Relaxed structures from a DFT study of P substituting for Co at the coincidence interface of Si-terminated CoSi2(111) with N-terminated WC-type TaN(0001)

They can include metastable forms and reference structures, such as a clean host or a free molecule. Learned potentials proposed many of the starting structures, and made any amorphous part.

A slab (Co34N48PSi70Ta36), relaxed in r2SCAN with the first 45 atoms held:
189
Lattice="9.3964 3.255 0 -7.5171 6.51 0 0 0 36.38" pbc="T T F"
Ta 7.834 2.741 13.385
Ta 1.243 6.477 13.397
Ta -1.62 7.061 13.447
Ta -4.402 7.584 13.423
Ta 0.34 1.654 13.502
Ta 5.021 3.206 13.506
Ta 2.19 3.766 13.502
Ta -0.641 4.386 13.514
Ta -3.502 4.877 13.504
Ta 6.88 5.431 13.491
Ta 4.037 5.917 13.502
Ta 3.084 8.672 13.487
N -1.221 1.073 14.719
N 1.466 8.096 14.665
N -2.223 3.815 14.759
N 5.325 4.849 14.752
N -0.349 6.086 14.77
N -5.903 7.038 14.83
N 4.295 7.526 14.759
N -1.121 8.677 14.821
N 3.455 2.626 14.873
N 0.604 3.313 14.901
N 2.375 5.402 14.858
N -3.159 6.54 14.853
Si 0.085 7.573 15.648
Si -4.241 7.507 15.932
Si 1.646 4.193 16.083
Si -0.588 0.895 16.301
Si -2.207 4.074 16.448
Si 5.314 4.475 16.415
Si 3.679 7.435 16.369
Co -2.213 6.383 16.715
Co -6.064 6.495 16.767
Co 6.92 2.899 16.895
Co 3.489 3.047 16.857
Co 1.75 6.306 16.904
Co -0.223 3.015 17.001
Co 5.385 6.49 17.513
Si -0.274 5.268 17.642
Si -4.089 5.486 17.621
Si 1.522 8.485 17.634
Si -2.158 1.924 17.802
Si 5.203 1.877 17.822
Si 1.625 2.029 17.787
Si 3.479 5.184 17.825
N 1.542 0.548 6.513
N 6.242 2.172 6.504
N 3.427 2.716 6.516
N 0.609 3.262 6.521
N -2.211 3.803 6.524
N 8.124 4.349 6.513
N 5.307 4.886 6.523
N 2.492 5.427 6.514
N -0.333 5.969 6.507
N -3.156 6.51 6.512
N 4.364 7.598 6.519
N 1.545 8.142 6.5
Ta 3.112 1.078 7.578
Ta 0.295 1.626 7.587
Ta 7.812 2.709 7.564
Ta 4.995 3.249 7.584
Ta 2.178 3.792 7.588
Ta -0.644 4.336 7.591
Ta -3.465 4.875 7.592
Ta 6.874 5.423 7.594
Ta 4.058 5.961 7.593
Ta 1.237 6.503 7.567
Ta -1.587 7.045 7.571
Ta 3.113 8.674 7.578
N 1.546 0.539 9.144
N 6.243 2.166 9.133
N 3.429 2.708 9.148
N 8.127 4.347 9.144
N 2.493 5.413 9.145
N -0.334 5.957 9.137
N -3.154 6.499 9.143
N 1.551 8.132 9.128
N 0.609 3.253 9.154
N -2.212 3.794 9.157
N 5.308 4.878 9.156
N 4.368 7.585 9.152
Ta 7.815 2.714 10.536
Ta 1.236 6.502 10.54
Ta -1.587 7.046 10.549
Ta 3.113 1.078 10.553
Ta 0.297 1.63 10.57
Ta 4.996 3.251 10.568
Ta 2.177 3.79 10.571
Ta -0.647 4.337 10.576
Ta -3.468 4.873 10.576
Ta 6.873 5.427 10.578
Ta 4.056 5.958 10.577
Ta 3.114 8.673 10.558
N 1.54 0.534 12.001
N -1.255 1.105 11.991
N 6.249 2.165 11.976
N 3.439 2.707 12.006
N 0.612 3.267 12.024
N -2.214 3.808 12.03
N 5.311 4.867 12.024
N 2.49 5.401 11.996
N -0.342 5.971 11.979
N -3.158 6.495 11.992
N 4.35 7.582 12.02
N 1.55 8.13 11.952
Si 7.145 2.966 19.212
Si -2.168 6.249 19.152
Si -5.999 6.285 19.155
Si 1.562 6.267 19.196
Si -0.305 3.004 19.269
Si 3.429 3.007 19.255
Si 5.282 6.143 19.614
Co -4.084 5.128 19.85
Co 1.534 8.435 19.933
Co 1.572 1.889 20.031
Co 5.278 1.869 20.042
Co -0.323 5.186 19.954
Co 3.379 5.13 20.096
Co 7.216 5.12 20.06
Si -0.299 0.806 20.801
Si -2.178 4.088 20.783
Si 1.506 4.058 20.811
Si -4.099 7.275 20.786
Si -0.329 7.334 20.784
Si 3.388 7.358 20.783
Si 5.304 4.007 20.857
Si -4.089 5.142 22.245
Si 1.551 1.89 22.337
Si -0.335 5.159 22.298
Si 1.543 8.406 22.292
Si 5.3 1.884 22.352
Si 3.415 5.143 22.378
Si 7.189 5.14 22.367
Co -0.324 0.796 23.099
Co -2.217 4.074 23.063
Co 1.528 4.062 23.101
Co 5.3 4.061 23.132
Co -4.095 7.286 23.072
Co -0.329 7.318 23.088
Co 3.432 7.333 23.065
Si -0.346 2.973 23.86
Si 3.415 2.957 23.858
Si 7.189 2.971 23.871
Si -5.972 6.226 23.88
Si -2.206 6.231 23.869
Si 1.551 6.239 23.856
Si 5.306 6.239 23.88
Si -0.319 0.795 25.406
Si -2.199 4.052 25.353
Si 1.543 4.061 25.394
Si 5.308 4.077 25.422
Si -4.085 7.329 25.362
Si -0.342 7.311 25.399
Si 3.413 7.314 25.355
Co -0.341 2.974 26.162
Co 3.421 2.967 26.162
Co 7.188 2.974 26.168
Co -5.94 6.216 26.202
Co -2.234 6.215 26.195
Co 1.554 6.234 26.16
Co 5.306 6.264 26.204
Si -4.088 5.145 26.84
Si 1.542 1.902 26.94
Si 5.309 1.904 26.94
Si -0.32 5.139 26.933
Si 3.416 5.137 26.935
Si 7.192 5.134 26.947
Si 1.535 8.397 26.945
Si -0.312 2.964 28.444
Si 3.425 2.996 28.443
Si 1.531 6.215 28.442
Si 5.298 6.157 28.449
Si -6.03 6.274 28.447
Si -2.14 6.258 28.442
Si 7.187 2.973 28.474
Co 1.549 1.862 29.247
Co -0.355 5.155 29.242
Co 3.449 5.158 29.244
Co 7.142 5.168 29.257
Co -2.211 8.347 29.25
Co 1.592 8.423 29.255
P -4.089 5.142 29.637
Si -0.384 0.839 29.878
Si 5.302 3.993 29.874
Si 1.548 4.059 29.875
Si -0.273 7.341 29.874
Si -2.05 3.972 30.017
Si 3.273 7.219 30.016
Si -4.093 7.494 30.01
